Relaxed surfaces of Zr2CdO2 (I4/mmm)

Miller indices refer to the conventional cell with roughly a = 3.5 Å, c = 12.5 Å. A slab's termination, or an adsorbate's site, needn't be the most stable one. Unless it was free, the lattice is the bulk crystal's, which may come from another functional.

A (105) slab (12 Cd, 24 O and 24 Zr atoms), relaxed in r2SCAN:
60
Lattice="7.0914 0 0 -1.7728 10.9206 0 0 0 27.4258" pbc="T T F"
O 3.543 3.008 7.261
Cd -0.003 0.683 7.456
Zr 2.03 3.55 8.398
Zr 5.064 3.54 8.396
O 1.783 5.688 8.51
O 5.31 5.666 8.506
O 0.001 3.725 9.096
Cd 1.76 8.513 9.35
Cd 5.334 8.485 9.374
Zr 0 5.819 9.549
Zr 3.545 5.797 9.686
O 1.881 2.015 9.81
O 5.212 2.01 9.809
Zr 0.016 10.846 10.089
Zr 3.528 10.84 10.117
O 0.006 0.554 10.945
O 3.539 0.52 11.018
Zr -0.003 2.695 10.993
Zr 3.547 2.715 11.154
O -0.007 9.829 11.878
O 3.552 9.839 11.901
Cd 1.697 5.021 11.996
Cd 5.394 5.022 11.997
Zr 3.535 7.658 12.212
Zr 0.011 7.678 12.273
Zr 1.769 10.631 13.028
Zr 5.323 10.614 12.957
O 5.312 8.433 13.074
O 1.78 8.458 13.105
Cd 1.685 2.287 13.711
Cd 5.406 2.286 13.714
O 3.539 7.035 14.321
Zr 3.549 4.863 14.397
O 0.006 7.06 14.352
Zr -0.005 4.879 14.469
Zr 1.784 7.836 15.214
Zr 5.308 7.816 15.153
Cd -0.076 10.472 15.429
Cd 3.621 10.473 15.43
O 1.766 5.655 15.525
O 5.325 5.664 15.548
Zr 3.544 1.858 16.272
Zr 0.003 1.878 16.433
O 3.552 4.053 16.407
O -0.006 4.019 16.481
Zr 5.302 4.647 17.337
Zr 1.791 4.653 17.309
O 1.879 2.563 17.617
O 5.21 2.558 17.616
Zr 1.773 9.697 17.739
Zr 5.319 9.674 17.877
Cd -0.015 7.009 18.052
Cd 3.558 6.981 18.076
O -0.001 0.848 18.33
O 0.009 9.828 18.919
O 3.536 9.806 18.915
Zr 2.028 1.033 19.03
Zr 5.062 1.023 19.027
Cd 0.003 3.89 19.97
O 3.548 1.565 20.165

A (105) slab (6 Cd, 12 O and 12 Zr atoms), relaxed in r2SCAN with the first 12 atoms held:
30
Lattice="3.5457 0 0 -1.7728 10.9206 0 0 0 26.908" pbc="T T F"
O 0 0.424 11.124
Cd 1.773 5.165 11.642
Zr 0 7.765 12.22
O 0 9.905 12.16
Zr 1.773 10.607 13.134
O 1.773 8.466 13.195
Cd 1.773 2.287 13.713
O 0 7.027 14.231
Zr 0 4.887 14.291
Zr 1.773 7.729 15.205
O 1.773 5.588 15.266
Cd 0 10.329 15.784
Cd 0 0.265 7.612
O 1.773 4.861 7.977
Zr 1.773 2.756 8.229
O 0 3.334 9.034
Zr 0 5.488 8.995
Cd 1.773 8.054 9.574
O 1.773 1.851 10.065
Zr 0 10.598 10.182
Zr 0 2.595 11.147
Zr 0 1.945 16.336
O 0 4.111 16.328
Zr 1.773 4.849 17.188
O 1.773 2.746 17.552
Cd 0 7.345 17.842
O 0 1.109 18.39
Zr 1.773 9.836 18.362
Zr 1.773 1.57 19.223
O 0 10.464 19.435

A (101) slab (5 Cd, 10 O and 10 Zr atoms), relaxed in r2SCAN with the first 12 atoms held:
25
Lattice="3.5457 0 0 -1.7728 6.6203 0 0 0 31.2269" pbc="T T F"
O 1.773 2.123 11.77
Zr 0 3.28 12.092
Zr 1.773 0.491 13.157
O 0 1.649 13.478
Cd 1.773 4.721 14.332
O 1.773 1.174 15.186
Zr 0 2.331 15.508
Zr 0 6.162 16.573
O 0 0.699 16.895
Cd 1.773 3.772 17.749
O 1.773 0.224 18.603
Zr 0 1.381 18.924
Cd 0 0.074 7.68
O 1.773 3.385 8.274
Zr 0 4.228 8.817
Zr 1.773 1.437 9.681
O 0 2.568 10.057
Cd 1.773 5.67 10.968
Zr 0 5.176 19.981
O 1.773 6.347 20.311
Cd 1.773 2.811 21.099
Zr 0 0.34 22.272
Zr 0 4.488 23.353
O 0 6.578 23.401
O 1.773 4.145 24.17

A (103) slab (6 Cd, 12 O and 12 Zr atoms), relaxed in r2SCAN:
30
Lattice="3.5457 0 0 -1.7728 8.3049 0 0 0 29.9777" pbc="T T F"
O 1.773 2.471 7.398
Zr 0 3.322 8.189
Cd 1.773 6.048 8.242
Zr 1.773 0.447 8.256
O 0 1.289 8.819
O 1.773 0.262 10.28
Cd 1.773 3.86 10.787
Zr 0 6.494 10.872
Zr 0 1.236 11.091
O 1.773 7.413 11.608
O 0 6.22 12.958
Zr 0 4.143 13.537
Cd 1.773 1.499 13.658
Zr 1.773 7.147 13.738
O 1.773 5.066 14.296
O 0 3.954 15.682
Zr 0 1.873 16.24
Cd 0 7.521 16.32
Zr 1.773 4.877 16.44
O 1.773 2.8 17.02
O 0 1.607 18.37
Zr 1.773 7.784 18.887
Zr 1.773 2.526 19.106
Cd 0 5.16 19.191
O 1.773 0.453 19.698
O 1.773 7.731 21.158
Zr 1.773 0.268 21.722
Cd 0 2.972 21.736
Zr 1.773 5.698 21.789
O 0 6.549 22.58

A (102) slab (14 Cd, 28 O and 28 Zr atoms), relaxed in r2SCAN:
70
Lattice="3.5457 0 0 0 29.191 0 0 0 25.8467" pbc="T T F"
O 1.773 4.36 7.151
O 1.773 17.081 7.171
Zr 0 18.094 7.805
O 0 2.064 7.897
Zr 0 4.177 8.04
Cd 1.773 20.644 8.018
Zr 1.773 15.31 8.41
O 0 9.022 8.788
O 0 16.271 8.842
Zr 1.773 1.523 8.898
Cd 0 12.713 8.927
O 0 24.307 9.185
Cd 0 27.839 9.271
Zr 1.773 10 9.368
Zr 1.773 25.162 9.877
Zr 0 22.304 10.02
Zr 0 7.244 10.098
O 1.773 15.565 10.441
O 1.773 8.178 10.455
Cd 1.773 19.207 10.538
Cd 1.773 4.726 10.574
O 1.773 23.15 10.653
O 1.773 1.389 10.939
Zr 0 16.641 11.034
Zr 1.773 13.639 11.413
Zr 0 2.341 11.631
Cd 0 11.082 11.701
Zr 1.773 28.49 11.725
O 0 14.701 11.979
O 0 7.5 12.161
O 0 22.142 12.158
O 0 0.271 12.312
Cd 0 25.831 12.388
Zr 1.773 8.62 12.684
Zr 1.773 23.181 12.837
Zr 0 20.151 13.009
Zr 0 5.521 13.163
O 1.773 13.87 13.535
Cd 1.773 17.501 13.459
O 1.773 6.641 13.685
O 1.773 21.19 13.689
O 1.773 28.631 13.867
Cd 1.773 3.059 14.146
Zr 0 14.842 14.122
Zr 1.773 11.8 14.216
Zr 0 0.502 14.433
Zr 1.773 26.691 14.813
O 0 12.752 14.908
O 0 20.182 15.194
Cd 0 9.415 15.273
Cd 0 24.125 15.308
O 0 5.963 15.392
O 0 27.767 15.406
Zr 1.773 6.897 15.749
Zr 1.773 21.028 15.827
Zr 0 18.17 15.97
Zr 0 4.141 16.479
Cd 1.773 15.493 16.576
O 1.773 19.025 16.662
Cd 1.773 1.428 16.92
Zr 0 12.618 16.949
O 1.773 27.061 17.005
O 1.773 5.119 17.059
Zr 0 28.022 17.437
Zr 1.773 9.964 17.806
Cd 0 22.688 17.829
O 1.773 12.077 17.95
Zr 1.773 25.239 18.042
O 0 9.781 18.696
O 0 26.251 18.676

A (107) slab (28 Cd, 56 O and 56 Zr atoms), relaxed in r2SCAN:
140
Lattice="7.0914 0 0 -3.5457 27.9064 0 0 0 26.0509" pbc="T T F"
O -0.002 2.094 7.355
O 3.543 2.094 7.355
O -1.775 16.047 7.355
O 1.77 16.047 7.355
Zr -0.002 3.964 7.872
Zr 3.543 3.964 7.872
Zr -1.775 17.918 7.872
Zr 1.77 17.918 7.872
O -0.002 6.316 8.21
O 3.543 6.316 8.21
O -1.775 20.27 8.21
O 1.77 20.27 8.21
Cd -0.002 12.224 8.409
Cd 3.543 12.224 8.409
Cd -1.775 26.177 8.409
Cd 1.77 26.177 8.409
O 1.77 4.394 8.611
O 5.316 4.394 8.611
O -0.002 18.348 8.611
O 3.543 18.348 8.611
Zr -0.002 0.914 8.948
Zr 3.543 0.914 8.948
Zr -1.775 14.868 8.948
Zr 1.77 14.868 8.948
Zr 1.77 6.547 9.222
Zr 5.316 6.547 9.222
Zr -0.002 20.5 9.222
Zr 3.543 20.5 9.222
Cd -0.002 9.318 9.791
Cd 3.543 9.318 9.791
Cd -1.775 23.271 9.791
Cd 1.77 23.271 9.791
O 1.77 1.444 9.89
O 5.316 1.444 9.89
O -0.002 15.397 9.89
O 3.543 15.397 9.89
Zr 1.77 3.484 10.646
Zr 5.316 3.484 10.646
Zr -0.002 17.437 10.646
Zr 3.543 17.437 10.646
Zr 1.77 11.569 10.894
Zr 5.316 11.569 10.894
O 1.77 13.714 10.855
O 5.316 13.714 10.855
Zr -0.002 25.522 10.894
Zr 3.543 25.522 10.894
O -0.002 27.667 10.855
O 3.543 27.667 10.855
Cd -0.002 5.724 11.616
Cd 3.543 5.724 11.616
Cd -1.775 19.677 11.616
Cd 1.77 19.677 11.616
Zr 1.77 0.367 11.884
Zr 5.316 0.367 11.884
O -0.002 12.154 11.875
O 3.543 12.154 11.875
Zr -0.002 14.32 11.884
Zr 3.543 14.32 11.884
O -1.775 26.108 11.875
O 1.77 26.108 11.875
Zr 1.77 8.34 12.242
Zr 5.316 8.34 12.242
Zr -0.002 22.293 12.242
Zr 3.543 22.293 12.242
O 1.77 10.504 12.688
O 5.316 10.504 12.688
O -0.002 24.458 12.688
O 3.543 24.458 12.688
Cd -0.002 2.704 13.019
Cd 3.543 2.704 13.019
Cd -1.775 16.658 13.019
Cd 1.77 16.658 13.019
O -0.002 8.858 13.35
O 3.543 8.858 13.35
O -1.775 22.811 13.35
O 1.77 22.811 13.35
Zr -0.002 11.022 13.796
Zr 3.543 11.022 13.796
Zr -1.775 24.975 13.796
Zr 1.77 24.975 13.796
Zr 1.77 5.042 14.154
Zr 5.316 5.042 14.154
O 1.77 7.208 14.163
O 5.316 7.208 14.163
Zr -0.002 18.995 14.154
Zr 3.543 18.995 14.154
O -0.002 21.161 14.163
O 3.543 21.161 14.163
Cd 1.77 13.638 14.423
Cd 5.316 13.638 14.423
Cd -0.002 27.591 14.423
Cd 3.543 27.591 14.423
Zr -0.002 7.793 15.144
Zr 3.543 7.793 15.144
Zr -1.775 21.746 15.144
Zr 1.77 21.746 15.144
O -0.002 5.648 15.183
O 3.543 5.648 15.183
O -1.775 19.601 15.183
O 1.77 19.601 15.183
Zr 1.77 1.925 15.393
Zr 5.316 1.925 15.393
Zr -0.002 15.878 15.393
Zr 3.543 15.878 15.393
O 1.77 3.965 16.149
O 5.316 3.965 16.149
O -0.002 17.918 16.149
O 3.543 17.918 16.149
Cd 1.77 10.044 16.247
Cd 5.316 10.044 16.247
Cd -0.002 23.997 16.247
Cd 3.543 23.997 16.247
Zr -0.002 12.815 16.816
Zr 3.543 12.815 16.816
Zr -1.775 26.768 16.816
Zr 1.77 26.768 16.816
Zr -0.002 4.494 17.09
Zr 3.543 4.494 17.09
Zr -1.775 18.448 17.09
Zr 1.77 18.448 17.09
O 1.77 1.014 17.427
O 5.316 1.014 17.427
O -0.002 14.968 17.427
O 3.543 14.968 17.427
Cd 1.77 7.138 17.629
Cd 5.316 7.138 17.629
Cd -0.002 21.091 17.629
Cd 3.543 21.091 17.629
O 1.77 13.046 17.828
O 5.316 13.046 17.828
O -0.002 26.999 17.828
O 3.543 26.999 17.828
Zr -0.002 1.444 18.166
Zr 3.543 1.444 18.166
Zr -1.775 15.398 18.166
Zr 1.77 15.398 18.166
O -0.002 3.315 18.683
O 3.543 3.315 18.683
O -1.775 17.268 18.683
O 1.77 17.268 18.683
